Relaxed surfaces of GaSn2Br5 (I4/mcm)

Miller indices refer to the conventional cell with roughly a = 8.2 Å, c = 13.8 Å. A slab's termination, or an adsorbate's site, needn't be the most stable one. Unless it was free, the lattice is the bulk crystal's, which may come from another functional.

A (001) slab (20 Br, 4 Ga and 8 Sn atoms), relaxed in r2SCAN+rVV10 with the first 10 atoms held:
32
Lattice="8.1864 0 0 0 8.1864 0 0 0 28.3038" pbc="T T F"
Br 2.763 1.33 12.646
Br 6.856 2.763 12.646
Br 1.33 5.423 12.646
Br 5.423 6.856 12.646
Ga 0 0 14.152
Ga 4.093 4.093 14.152
Br 5.423 1.33 15.658
Br 1.33 2.763 15.658
Br 6.856 5.423 15.658
Br 2.763 6.856 15.658
Ga 0 0 7.796
Br 2.673 1.293 8.639
Br 6.893 2.673 8.639
Br 1.293 5.514 8.639
Br 5.514 6.893 8.639
Sn 5.454 1.409 10.646
Sn 1.409 2.732 10.646
Br 4.093 4.093 10.613
Sn 6.777 5.454 10.646
Sn 2.732 6.777 10.646
Br 0 0 10.736
Br 4.093 4.093 17.567
Br 0 0 17.691
Sn 2.684 1.361 17.658
Sn 6.825 2.684 17.658
Sn 1.361 5.502 17.658
Sn 5.502 6.825 17.658
Br 5.387 1.42 19.665
Br 1.42 2.8 19.665
Br 6.766 5.387 19.665
Br 2.8 6.766 19.665
Ga 4.093 4.093 20.507

A (001) slab (20 Br, 4 Ga and 8 Sn atoms), relaxed in r2SCAN+rVV10 with the first 16 atoms held:
32
Lattice="8.1864 0 0 0 8.1864 0 0 0 26.7975" pbc="T T F"
Br 0 0 10.646
Sn 5.489 1.396 10.646
Sn 1.396 2.697 10.646
Br 4.093 4.093 10.646
Sn 6.79 5.489 10.646
Sn 2.697 6.79 10.646
Br 2.763 1.33 12.646
Br 6.856 2.763 12.646
Br 1.33 5.423 12.646
Br 5.423 6.856 12.646
Ga 0 0 14.152
Ga 4.093 4.093 14.152
Br 5.423 1.33 15.658
Br 1.33 2.763 15.658
Br 6.856 5.423 15.658
Br 2.763 6.856 15.658
Ga 0 0 7.754
Ga 4.093 4.093 7.754
Br 2.691 1.403 8.456
Br 6.784 2.691 8.456
Br 1.403 5.496 8.456
Br 5.496 6.784 8.456
Br 0 0 17.438
Br 4.093 4.093 17.438
Sn 2.72 1.374 17.819
Sn 6.813 2.72 17.819
Sn 1.374 5.467 17.819
Sn 5.467 6.813 17.819
Br 5.399 1.305 19.635
Br 1.305 2.788 19.635
Br 6.881 5.399 19.635
Br 2.788 6.881 19.635

A (103) slab (60 Br, 12 Ga and 24 Sn atoms), relaxed in r2SCAN+rVV10 with the first 38 atoms held:
96
Lattice="14.721 0 0 4.5525 15.7271 0 0 0 26.5823" pbc="T T F"
Br 2.046 2.284 11.199
Br 4.322 10.148 11.199
Br 10.723 4.034 11.324
Ga 14.115 4.437 11.261
Br 12.999 11.897 11.324
Ga 16.391 12.3 11.261
Sn 5.254 1.287 11.584
Sn 7.531 9.15 11.584
Br 1.989 6.562 11.91
Br 4.265 14.426 11.91
Br 5.616 6.897 12.276
Br 7.892 14.76 12.276
Br 9.243 7.232 12.643
Br 11.519 15.095 12.643
Sn 3.702 4.643 12.969
Sn 5.978 12.507 12.969
Br 12.954 1.896 13.229
Br 15.231 9.76 13.229
Ga 9.562 1.493 13.291
Ga 11.839 9.357 13.291
Br 6.91 3.646 13.353
Br 9.186 11.509 13.353
Sn 1.478 1.026 13.614
Sn 3.755 8.889 13.614
Br 12.897 6.174 13.94
Br 15.173 14.037 13.94
Br 15.785 3.953 14.306
Br 18.061 11.817 14.306
Br 3.951 1.733 14.672
Br 6.227 9.596 14.672
Sn 15.37 6.881 14.998
Sn 17.646 14.745 14.998
Br 9.939 4.261 15.259
Ga 7.286 6.413 15.321
Br 12.215 12.124 15.259
Ga 9.562 14.277 15.321
Br 3.894 6.011 15.383
Br 6.17 13.874 15.383
Br 8.703 0.431 6.994
Br 10.843 8.16 6.994
Ga 8.771 10.033 7.74
Br 11.055 12.469 7.832
Br 8.773 4.606 7.866
Sn 14.428 7.418 8.031
Br 14.686 12.686 8.014
Sn 16.719 15.237 8.017
Br 12.383 4.818 8.058
Br 16.093 5.406 8.548
Br 18.409 13.246 8.564
Sn 10.505 2.761 8.906
Sn 12.969 10.765 8.868
Br 13.87 1.397 9.014
Br 7.32 7.875 9.107
Br 16.137 9.261 9.06
Sn 12.643 14.777 9.125
Sn 10.513 6.607 9.201
Br 9.685 15.667 9.174
Ga 3.517 7.208 9.524
Ga 5.783 15.145 9.511
Br 4.967 4.183 9.886
Br 7.266 12.082 9.861
Br 10.175 9.841 10.268
Br 7.996 1.956 10.362
Br 13.194 7.452 10.478
Br 15.498 15.312 10.463
Sn 7.42 4.814 10.891
Sn 9.741 12.759 10.921
Sn 13.15 3.157 15.688
Sn 15.427 11.114 15.665
Br 7.374 0.617 16.127
Br 9.673 8.475 16.1
Br 11.127 1.049 16.221
Br 13.506 8.878 16.314
Br 14.874 1.305 16.688
Br 17.167 9.225 16.728
Ga 3.017 3.092 17.072
Ga 5.317 11.022 17.056
Sn 11.483 6.32 17.379
Br 17.034 13.54 17.407
Br 14.862 5.69 17.474
Br 8.171 11.583 17.516
Sn 14.047 14.374 17.459
Br 5.848 3.7 17.584
Sn 9.438 3.062 17.674
Sn 11.643 11.147 17.715
Br 3.811 0.39 18.006
Br 6.13 8.321 18.043
Br 8.941 5.816 18.515
Sn 8.619 9.103 18.55
Sn 6.291 1.202 18.572
Br 11.227 13.687 18.579
Br 11.882 3.706 18.719
Br 14.173 11.563 18.748
Ga 14.791 8.285 18.846
Br 9.718 0.147 19.587
Br 12.039 7.809 19.586

A (101) slab (40 Br, 8 Ga and 16 Sn atoms), relaxed in r2SCAN+rVV10 with the first 26 atoms held:
64
Lattice="9.0926 0 0 -1.7221 14.6199 0 0 0 28.4199" pbc="T T F"
Sn 5.993 4.583 11.881
Sn 0.586 11.893 11.881
Br 3.22 4.45 12.053
Br 6.905 11.76 12.053
Ga 8.111 0.495 12.442
Ga 2.704 7.805 12.442
Br -0.301 6.225 12.832
Br 3.385 13.535 12.832
Sn 3.565 1.223 13.004
Sn 7.25 8.533 13.004
Br 6.304 2.895 14.069
Br 0.897 10.205 14.069
Br 5.407 6.442 14.21
Br 0 13.752 14.21
Br 0.825 2.678 14.351
Br 4.51 9.988 14.351
Sn 3.565 4.35 15.416
Sn 7.25 11.66 15.416
Br 2.023 6.659 15.588
Br 5.708 13.969 15.588
Ga 8.111 5.079 15.977
Ga 2.704 12.389 15.977
Br 3.909 1.124 16.367
Br 7.594 8.434 16.367
Sn 1.137 0.991 16.539
Sn 4.822 8.301 16.539
Br 3.781 11.726 7.056
Br 4.725 0.933 7.189
Br 7.857 8.239 7.348
Sn 1.994 9.931 8.212
Sn 7.015 2.369 8.33
Br 5.715 4.782 8.396
Br 0.248 11.999 8.443
Br 1.939 6.389 9.015
Ga 6.804 10.445 9.037
Sn 3.314 13.614 9.098
Br 6.005 14.005 9.196
Ga 2.487 3.611 9.352
Sn 8.27 6.568 9.444
Br -0.26 3.351 10.418
Br 3.28 10.517 10.533
Br 5.529 1.893 10.667
Br -0.034 9.115 10.695
Br 5.63 7.785 10.834
Br 2.043 0.455 10.867
Br 5.087 5.118 17.553
Br -0.223 12.408 17.586
Br 5.441 11.078 17.725
Br 1.601 3.681 17.753
Br 2.128 9.677 17.887
Br 7.389 2.223 18.002
Sn 6.23 13.625 18.976
Ga 4.642 1.963 19.068
Br -0.598 6.188 19.224
Sn 2.094 6.58 19.322
Ga 7.696 9.749 19.383
Br 3.468 13.804 19.405
Br 1.415 0.792 20.024
Br 5.159 8.194 19.977
Sn 0.115 3.205 20.09
Sn 3.413 10.262 20.208
Br 6.643 11.955 21.072
Br 2.404 4.641 21.231
Br 1.626 8.467 21.364

A (112) slab (30 Br, 6 Ga and 12 Sn atoms), relaxed in r2SCAN+rVV10 with the first 18 atoms held:
48
Lattice="9.0926 0 0 0 11.5773 0 0 0 27.672" pbc="T T F"
Br 5.407 0 11.604
Br 5.407 5.789 11.604
Br 7.594 2.894 12.096
Sn 4.822 2.894 12.313
Br 2.023 1.013 12.563
Br 2.023 4.775 12.563
Br 6.304 8.683 13.658
Ga 8.111 0 13.836
Ga 8.111 5.789 13.836
Sn 3.565 6.708 13.836
Sn 3.565 10.658 13.836
Br 0.825 8.683 14.014
Br 5.107 1.013 15.109
Br 5.107 4.775 15.109
Sn 2.308 2.894 15.359
Br 8.628 2.894 15.576
Br 1.722 0 16.068
Br 1.722 5.789 16.068
Br 8.395 5.875 6.891
Br 8.906 11.398 6.913
Br 2.125 8.513 7.683
Sn 8.625 8.485 8.082
Br 5.463 10.4 8.098
Sn 7.346 0.66 8.902
Br 0.815 3.119 9.12
Ga 2.709 10.985 9.248
Sn 7.669 4.577 9.258
Br 4.372 2.851 9.577
Ga 2.715 5.2 9.644
Br 8.871 6.745 10.514
Br 8.746 10.485 10.528
Sn 5.897 8.773 10.959
Br 3.153 8.72 11.154
Br 3.977 8.72 16.518
Sn 1.233 8.773 16.713
Br 7.476 10.485 17.144
Br 7.351 6.745 17.158
Ga 4.414 5.2 18.028
Br 2.758 2.851 18.095
Sn 8.553 4.577 18.414
Ga 4.42 10.985 18.424
Br 6.315 3.119 18.552
Sn 8.876 0.66 18.77
Sn 7.597 8.485 19.59
Br 1.666 10.4 19.574
Br 5.005 8.513 19.989
Br 7.827 5.875 20.781
Br 7.316 11.398 20.759

A (102) slab (40 Br, 8 Ga and 16 Sn atoms), relaxed in r2SCAN+rVV10 with the first 28 atoms held:
64
Lattice="8.1864 0 0 0 21.5577 0 0 0 24.0848" pbc="T T F"
Br 6.856 5.359 10.058
Br 1.33 16.138 10.058
Br 2.763 0.291 10.432
Br 5.423 11.069 10.432
Ga 0 2.281 10.711
Br 4.093 7.67 10.711
Ga 0 13.06 10.711
Br 4.093 18.449 10.711
Br 2.763 4.271 10.99
Br 5.423 15.05 10.99
Br 1.33 9.981 11.364
Br 6.856 20.76 11.364
Sn 1.396 6.61 11.619
Sn 6.79 17.389 11.619
Sn 5.489 5.622 12.465
Sn 2.697 16.401 12.465
Br 5.423 2.25 12.72
Br 2.763 13.029 12.72
Br 6.856 7.961 13.095
Br 1.33 18.74 13.095
Br 0 4.561 13.374
Ga 4.093 9.951 13.374
Br 0 15.34 13.374
Ga 4.093 20.73 13.374
Br 1.33 1.162 13.652
Br 6.856 11.941 13.652
Br 2.763 6.872 14.027
Br 5.423 17.651 14.027
Br 5.418 8.198 7.257
Br 2.769 18.977 7.257
Sn 2.991 1.089 7.786
Br 1.491 3.286 7.833
Sn 5.195 11.868 7.786
Br 6.695 14.064 7.833
Br 0.057 10.688 7.948
Br 8.13 21.467 7.948
Br 1.301 7.275 8.317
Br 6.885 18.054 8.317
Ga 3.908 5.052 8.47
Ga 4.278 15.831 8.47
Br 5.25 2.404 8.569
Br 2.936 13.183 8.569
Sn 2.499 9.671 8.942
Sn 5.687 20.45 8.942
Sn 6.912 8.527 9.39
Sn 1.275 19.306 9.39
Sn 2.819 3.704 14.694
Sn 5.368 14.483 14.694
Sn 6.593 2.56 15.143
Sn 1.594 13.339 15.143
Br 1.157 9.828 15.516
Br 7.03 20.607 15.516
Ga 8.001 7.179 15.615
Ga 0.185 17.958 15.615
Br 5.395 4.957 15.768
Br 2.792 15.735 15.768
Br 4.15 1.544 16.137
Br 4.037 12.322 16.137
Sn 1.102 0.364 16.298
Br 5.584 8.946 16.251
Sn 7.085 11.143 16.298
Br 2.602 19.725 16.251
Br 1.324 4.034 16.827
Br 6.862 14.812 16.827

A (114) slab (40 Br, 8 Ga and 16 Sn atoms), relaxed in r2SCAN+rVV10 with the first 26 atoms held:
64
Lattice="11.5773 0 0 5.7886 13.5351 0 0 0 26.2752" pbc="T T F"
Sn 8.683 0.787 11.162
Br 6.802 10.024 11.427
Br 10.564 10.024 11.427
Br 0 0 11.638
Br 5.789 0 11.638
Ga 5.789 6.768 11.638
Ga 11.577 6.768 11.638
Br 6.802 3.512 11.849
Br 10.564 3.512 11.849
Sn 8.683 12.748 12.115
Br 14.472 8.415 12.402
Br 2.894 1.903 12.824
Sn 4.869 11.059 13.138
Sn 12.497 11.059 13.138
Br 8.683 6.681 13.452
Br 8.683 0.169 13.874
Sn 8.683 9.37 14.161
Br 4.775 5.072 14.426
Br 12.591 5.072 14.426
Ga 5.789 1.816 14.637
Ga 11.577 1.816 14.637
Br 5.789 8.584 14.637
Br 11.577 8.584 14.637
Br 6.802 12.095 14.848
Br 10.564 12.095 14.848
Sn 14.472 7.797 15.113
Br 2.899 2.898 7.37
Sn 10.028 7.636 7.554
Br 8.899 10.034 7.863
Sn 3.396 6.014 8.189
Br 6.957 1.325 8.409
Br 10.686 1.415 8.369
Br 5.925 4.92 8.398
Br 11.61 4.91 8.481
Br 12.339 8.499 8.607
Ga 11.281 11.37 8.935
Br 4.7 8.341 8.99
Ga 5.56 11.059 9.047
Br 8.635 13.295 9.393
Sn 9.265 3.866 9.486
Sn 1.385 2.397 9.587
Sn 5.084 2.598 9.84
Br 8.903 6.868 9.918
Br 14.496 11.613 10.381
Br 3.039 5.233 10.727
Br 8.538 3.351 15.548
Br 14.447 10.506 15.894
Br 2.674 1.716 16.357
Sn 6.494 5.986 16.435
Sn 10.192 6.187 16.689
Sn 2.312 4.718 16.789
Br 8.731 8.824 16.882
Ga 11.806 11.06 17.229
Br 6.878 0.243 17.286
Ga 6.085 10.749 17.34
Br 10.816 0.084 17.668
Br 11.545 3.674 17.794
Br 5.652 3.664 17.877
Br 12.469 7.169 17.907
Br 4.621 7.258 17.866
Sn 8.182 2.57 18.086
Br 8.467 12.085 18.412
Sn 1.549 0.948 18.721
Br 8.678 5.686 18.905

A (111) slab (40 Br, 8 Ga and 16 Sn atoms), relaxed in r2SCAN+rVV10 with the first 26 atoms held:
64
Lattice="11.5773 0 0 -5.7886 15.1715 0 0 0 25.7052" pbc="T T F"
Br 1.013 5.737 10.752
Br 4.775 5.737 10.752
Br 2.894 2.235 11.341
Br 0 0 11.515
Br 5.789 0 11.515
Sn -0.92 7.586 11.515
Sn 6.708 7.586 11.515
Br 2.894 12.937 11.689
Br 1.013 9.434 12.278
Br 4.775 9.434 12.278
Sn -2.894 14.821 12.365
Br 8.683 5.02 12.491
Ga 0 3.241 12.853
Ga 5.789 3.241 12.853
Br 8.683 1.462 13.214
Sn 2.894 6.832 13.34
Br -1.013 12.219 13.427
Br 6.802 12.219 13.427
Br -2.894 8.716 14.017
Br 0 6.481 14.19
Br 5.789 6.481 14.19
Sn 0.92 14.067 14.19
Sn 4.869 14.067 14.19
Br 2.894 4.246 14.364
Br 1.013 0.744 14.953
Br 4.775 0.744 14.953
Br 2.912 6.776 7.32
Ga 5.431 5.879 7.912
Br 0.959 14.372 8.079
Br 4.794 14.468 8.076
Sn -2.94 8.914 8.18
Br 2.89 10.88 8.627
Br 5.832 8.631 8.712
Br -0.033 8.714 8.794
Sn 4.932 0.877 8.999
Sn 0.835 0.951 9.002
Br 8.694 6.405 9.078
Br 6.843 2.85 9.636
Sn 2.633 8.242 9.608
Br -1.062 2.878 9.704
Br -2.897 13.798 9.731
Ga 0.663 11.832 10.203
Ga 5.1 11.795 10.305
Sn 8.694 0.762 10.46
Br -2.947 10.073 10.574
Br 2.947 11.58 15.131
Sn 8.671 5.72 15.246
Ga 6.477 9.858 15.401
Ga -0.663 9.821 15.502
Br 6.851 3.604 16.001
Br 2.897 7.855 15.974
Br -1.054 3.632 16.069
Sn -2.633 13.411 16.097
Br 8.672 0.076 16.627
Sn 4.954 5.53 16.703
Sn 0.857 5.604 16.706
Br 0.033 12.939 16.912
Br 5.745 13.022 16.993
Br -2.89 10.773 17.078
Sn 2.94 12.739 17.525
Br 6.783 7.185 17.629
Br -0.959 7.281 17.626
Ga 0.358 0.603 17.793
Br -2.912 14.877 18.385

A (211) slab (60 Br, 12 Ga and 24 Sn atoms), relaxed in r2SCAN+rVV10 with the first 38 atoms held:
96
Lattice="14.721 0 0 2.4251 18.0227 0 0 0 24.907" pbc="T T F"
Sn 6.467 4.707 10.641
Sn 7.68 13.719 10.641
Br 9.105 6.212 10.682
Sn 11.743 7.716 10.724
Br 10.317 15.223 10.682
Sn 12.955 16.727 10.724
Sn 2.691 2.766 11.287
Sn 3.904 11.777 11.287
Br 3.259 5.487 11.373
Br 4.471 14.498 11.373
Ga 10.775 3.259 11.568
Ga 11.987 12.27 11.568
Br 14.167 3.49 11.904
Br 15.38 12.501 11.904
Br 8.818 0.491 11.993
Br 10.03 9.502 11.993
Br 5.164 2.119 12.383
Br 6.376 11.13 12.383
Br 12.445 0.306 12.454
Br 6.217 7.505 12.524
Br 13.657 9.318 12.454
Br 7.43 16.517 12.524
Br 1.351 0.122 12.914
Br 2.563 9.133 12.914
Br 11.935 6.134 13.003
Br 13.148 15.146 13.003
Ga 15.327 6.365 13.339
Ga 16.54 15.376 13.339
Br 8.122 4.137 13.534
Br 9.335 13.148 13.534
Sn 8.69 6.858 13.62
Sn 9.903 15.87 13.62
Sn 14.359 1.908 14.183
Br 2.276 3.412 14.225
Sn 15.572 10.919 14.183
Br 3.489 12.424 14.225
Sn 4.914 4.916 14.266
Sn 6.127 13.928 14.266
Sn 3.619 11.396 6.901
Br 14.682 0.014 7.05
Sn 2.301 1.395 7.259
Br 2.749 9.025 7.689
Sn 9.471 5.755 7.9
Br 9.922 8.409 7.9
Sn 10.669 14.712 7.906
Br 11.108 17.362 7.889
Br 0.885 3.346 8.411
Br 1.935 12.677 8.444
Br 7.396 15.136 8.386
Ga 3.207 5.746 8.501
Br 6.077 6.505 8.582
Ga 3.724 15.396 8.621
Br 11.901 5.129 8.715
Br 5.553 11.602 8.815
Br 13.101 14.072 8.826
Br 4.529 3.145 8.908
Br 13.063 10.269 8.979
Br 11.609 1.361 9.082
Br 8.211 2.994 9.336
Br 9.368 11.935 9.366
Br 5.17 17.998 9.505
Sn 14.078 0.784 9.88
Ga 6.689 0.481 9.984
Br 14.914 6.993 9.975
Ga 7.917 9.385 9.963
Sn 15.412 9.652 10.043
Br 16.132 16.004 10.032
Ga 3.48 0.131 14.923
Br 11.183 2.632 14.875
Sn 11.902 8.983 14.864
Ga 4.677 9.25 14.944
Br 12.401 11.642 14.932
Sn 13.237 17.852 15.027
Br 7.424 0.638 15.402
Br 3.225 6.7 15.541
Br 4.382 15.642 15.571
Br 15.706 17.274 15.825
Br 14.251 8.366 15.928
Br 8.065 15.49 15.999
Br 14.214 4.564 16.081
Br 7.041 7.033 16.092
Br 15.414 13.507 16.192
Ga 8.87 3.239 16.286
Br 6.517 12.13 16.325
Ga 9.386 12.889 16.406
Br 5.198 3.499 16.521
Br 10.658 5.958 16.463
Br 11.709 15.289 16.496
Br 1.486 1.273 17.018
Sn 1.925 3.923 17.001
Br 2.671 10.227 17.007
Sn 3.123 12.881 17.007
Br 9.845 9.61 17.218
Sn 10.293 17.24 17.648
Br 10.207 0.599 17.857
Sn 8.975 7.239 18.006

A (332) slab (60 Br, 12 Ga and 24 Sn atoms), relaxed in r2SCAN+rVV10 with the first 34 atoms held:
96
Lattice="11.5773 0 0 0 21.8176 0 0 0 25.4424" pbc="T T F"
Br 0 13.521 10.861
Br 5.789 13.521 10.861
Br 8.683 18.623 11.214
Br 6.802 4.065 11.26
Br 10.564 4.065 11.26
Br 8.683 11.324 11.307
Sn 2.894 13.277 11.748
Sn 0.92 5.993 11.791
Sn 4.869 5.993 11.791
Ga 0 16.901 11.791
Ga 5.789 16.901 11.791
Sn 2.894 20.526 11.834
Br 8.683 0.661 12.275
Br 6.802 7.921 12.322
Br 10.564 7.921 12.322
Br 8.683 15.18 12.368
Br 0 20.282 12.721
Br 5.789 20.282 12.721
Br 2.894 3.566 13.074
Br 1.013 10.825 13.121
Br 4.775 10.825 13.121
Br 2.894 18.085 13.168
Sn 8.683 20.038 13.608
Ga 0 1.844 13.651
Ga 5.789 1.844 13.651
Sn 8.683 5.469 13.695
Sn 6.708 12.753 13.651
Sn 10.658 12.753 13.651
Br 2.894 7.422 14.135
Br 2.894 0.123 14.229
Br 1.013 14.681 14.182
Br 4.775 14.681 14.182
Br 0 5.225 14.582
Br 5.789 5.225 14.582
Br 11.497 0.075 6.795
Br 8.425 19.636 7.43
Br 8.662 5.105 7.454
Br 6.766 12.37 7.551
Br 10.616 12.389 7.552
Ga 10.797 3.327 8.327
Sn 2.979 6.966 8.335
Sn 0.858 14.17 8.261
Sn 4.958 14.156 8.253
Sn 2.181 21.49 8.28
Br 8.691 9.029 8.451
Br 8.539 1.662 8.581
Ga 6.157 3.302 8.608
Br 6.856 16.149 8.7
Br 10.539 16.179 8.727
Br 0.032 6.77 8.985
Br 5.725 6.776 8.967
Sn 9.987 20.984 9.037
Br 1.032 19.214 9.172
Br 2.887 11.951 9.27
Br 2.892 4.542 9.468
Br 4.732 19.078 9.471
Sn 8.806 6.615 9.698
Sn 8.687 14.172 9.712
Ga 10.964 10.127 10.049
Ga 6.418 10.077 10.068
Sn 6.662 20.856 10.114
Br 1.054 1.132 10.222
Br 4.808 1.112 10.281
Br 2.889 15.733 10.414
Br 2.892 8.362 10.601
Br 8.68 10.384 14.841
Br 8.678 3.013 15.028
Br 6.843 17.614 15.221
Br 10.596 17.634 15.161
Sn 0.873 19.707 15.328
Ga 5.176 8.619 15.394
Ga 0.629 8.669 15.375
Sn 2.898 4.574 15.73
Sn 3.017 12.131 15.744
Br 8.681 14.204 15.974
Br 10.52 21.486 15.972
Br 8.676 6.795 16.173
Br 6.821 21.35 16.271
Sn 4.199 19.579 16.405
Br 5.821 11.976 16.457
Br 11.514 11.969 16.475
Br 1.067 2.597 16.742
Br 4.75 2.567 16.716
Ga 0.369 15.444 16.834
Br 2.75 17.084 16.862
Br 2.902 9.717 16.991
Sn 8.767 11.78 17.108
Ga 5.009 15.419 17.116
Sn 6.647 4.576 17.182
Sn 10.747 4.59 17.189
Sn 7.969 19.073 17.163
Br 0.978 6.376 17.891
Br 4.827 6.357 17.89
Br 2.873 13.641 17.988
Br 2.637 20.928 18.012
Br 5.708 18.671 18.647

A (213) slab (40 Br, 8 Ga and 16 Sn atoms), relaxed in r2SCAN+rVV10 with the first 23 atoms held:
64
Lattice="9.0926 0 0 3.6852 17.9305 0 0 0 25.6243" pbc="T T F"
Br 11.881 15.639 10.686
Br 10.591 9.643 10.758
Br 7.07 11.582 10.774
Sn 5.528 17.595 11.006
Ga 6.389 0.556 11.234
Br 9.393 5.498 11.19
Br 3.685 12.324 11.955
Br 3.385 1.22 12.72
Ga 6.389 6.162 12.676
Sn 1.843 7.053 12.905
Br 9.393 13.067 13.136
Br 4.582 9.009 13.224
Br 5.872 15.005 13.152
Br 0 0 13.396
Sn 9.678 2.98 13.43
Sn 3.1 14.951 13.363
Br 6.905 2.926 13.641
Br 8.196 8.921 13.568
Br 3.385 4.864 13.656
Sn 10.935 10.878 13.888
Ga 6.389 11.768 14.117
Br 9.393 16.71 14.073
Br 9.093 5.606 14.837
Br 8.246 4.074 7.232
Br 3.816 8.524 7.278
Sn 6.028 2.759 7.432
Br 9.444 10.333 7.405
Br 7.402 13.437 7.539
Sn 7.908 16.614 7.729
Br 2.691 4.649 7.777
Br 5.108 16.246 7.801
Br 6.984 0.304 8.095
Sn 5.119 6.349 8.085
Sn 6.903 10.624 8.158
Br 3.722 12.425 8.234
Ga 10.078 7.741 8.553
Br 3.399 1.115 8.815
Br 7.117 8 9.516
Sn 5.487 14.048 9.563
Ga 10.496 12.801 9.939
Br 5.823 3.582 10.069
Br 9.386 1.922 10.302
Sn 2.707 3.669 10.342
Br 8.249 15.851 10.268
Br 3.876 6.703 10.525
Sn 4.308 9.78 10.656
Ga 6.054 17.074 15.353
Br 3.572 12.424 15.463
Br 5.79 6.437 15.668
Br 2.352 8.287 15.891
Sn 9.415 14.22 16.01
Sn 7.003 0.141 16.111
Br 1.155 2.272 16.058
Sn 8.002 8.234 16.282
Br 9.391 11.263 16.354
Br 6.842 14.008 16.392
Br 3.475 16.097 16.495
Br 5.949 10.045 16.625
Ga 2.691 4.714 16.661
Sn 7.146 4.23 16.769
Br 4.708 2.947 17.274
Ga 3.227 10.228 17.538
Br 9.08 16.694 17.761
Br 7.725 5.927 18.73

A (100) slab (30 Br, 6 Ga and 12 Sn atoms), relaxed in r2SCAN+rVV10 with the first 16 atoms held:
48
Lattice="8.1864 0 0 0 14.0238 0 0 0 25.2295" pbc="T T F"
Br 2.763 2 11.233
Br 5.423 5.012 11.233
Br 5.423 9.012 11.233
Br 2.763 12.024 11.233
Sn 5.489 0 11.299
Sn 2.697 7.012 11.299
Sn 1.396 0 12.6
Sn 6.79 7.012 12.6
Br 6.856 2 12.666
Br 1.33 5.012 12.666
Br 1.33 9.012 12.666
Br 6.856 12.024 12.666
Br 4.093 0 13.996
Ga 4.093 3.506 13.996
Br 4.093 7.012 13.996
Ga 4.093 10.518 13.996
Br 1.273 1.938 7.129
Br 6.913 5.074 7.129
Br 6.913 8.95 7.129
Br 1.273 12.086 7.129
Sn 6.94 0 7.238
Sn 1.246 7.012 7.238
Br 5.394 1.926 8.418
Br 2.792 5.086 8.418
Br 2.792 8.938 8.418
Br 5.394 12.098 8.418
Sn 2.629 0 8.631
Sn 5.558 7.012 8.631
Ga 0 3.506 9.334
Ga 0 10.518 9.334
Br 8.152 0 9.849
Br 0.034 7.012 9.849
Br 1.33 2.016 15.269
Br 6.856 4.996 15.269
Br 6.856 9.028 15.269
Br 1.33 12.008 15.269
Sn 6.705 0 15.625
Sn 1.481 7.012 15.625
Sn 2.556 0 16.726
Sn 5.631 7.012 16.726
Br 5.373 2.031 16.86
Br 2.814 4.981 16.86
Br 2.814 9.043 16.86
Br 5.373 11.993 16.86
Ga 0 3.506 17.399
Ga 0 10.518 17.399
Br 0.151 0 18.149
Br 8.035 7.012 18.149

A (310) slab (40 Br, 8 Ga and 16 Sn atoms), relaxed in r2SCAN+rVV10 with the first 22 atoms held:
64
Lattice="14.0238 0 0 -7.0119 12.9438 0 0 0 24.7001" pbc="T T F"
Br 5.012 3.042 10.57
Br 9.012 3.042 10.57
Sn 0 7.294 10.593
Br 5.012 7.378 10.635
Br 9.012 7.378 10.635
Sn 0 3 10.654
Sn 7.012 2.177 12.299
Br -5.012 10.743 12.318
Br 5.012 10.743 12.318
Br 2 2.136 12.383
Br 12.024 2.136 12.383
Sn 0 10.827 12.359
Br 0 5.178 12.771
Ga 3.506 5.178 12.771
Br 7.012 5.178 12.771
Ga 10.518 5.178 12.771
Br -2 8.219 13.159
Br 2 8.219 13.159
Sn 7.012 8.178 13.242
Sn 7.012 12.472 13.182
Br -2 12.556 13.224
Br 2 12.556 13.224
Br 9.178 0.573 7.169
Sn 0.233 0.482 7.333
Br 9.106 4.629 7.278
Br 6.945 7.758 7.445
Br -0.014 7.816 7.504
Br -5 10.904 7.76
Br 5.079 11.041 7.779
Br 2.271 2.116 8.127
Br 12.275 2.251 8.07
Ga -3.267 7.423 8.147
Sn -0.079 10.529 8.1
Sn 7.652 2.492 8.163
Ga 3.309 7.682 8.305
Sn 7.091 5.882 9.392
Sn 7.066 9.93 9.354
Ga 10.811 0.142 9.623
Br 2.02 5.584 9.744
Br 2.008 9.908 9.739
Br -1.998 5.547 9.767
Br -2.052 9.777 9.804
Br -6.923 12.942 10.129
Br -0.117 12.914 10.095
Ga 3.472 0.52 10.297
Ga 3.337 10.1 14.627
Br 9.024 3.031 14.735
Br 5.098 2.909 14.904
Sn 0.04 3.237 14.86
Br 5.056 7.217 14.938
Br 8.972 7.193 14.923
Br 0.045 10.419 15.327
Sn -0.524 7.313 15.364
Sn 7.131 4.831 15.521
Ga -3.185 10.179 15.504
Br 7.046 10.419 15.47
Sn 6.52 0.288 15.59
Br -2.056 4.948 15.734
Br 11.866 0.558 15.85
Br 1.932 4.815 15.844
Br 1.666 0.775 16.035
Br -2.267 8.292 17.242
Sn 6.749 12.427 17.291
Br -2.224 12.494 17.385
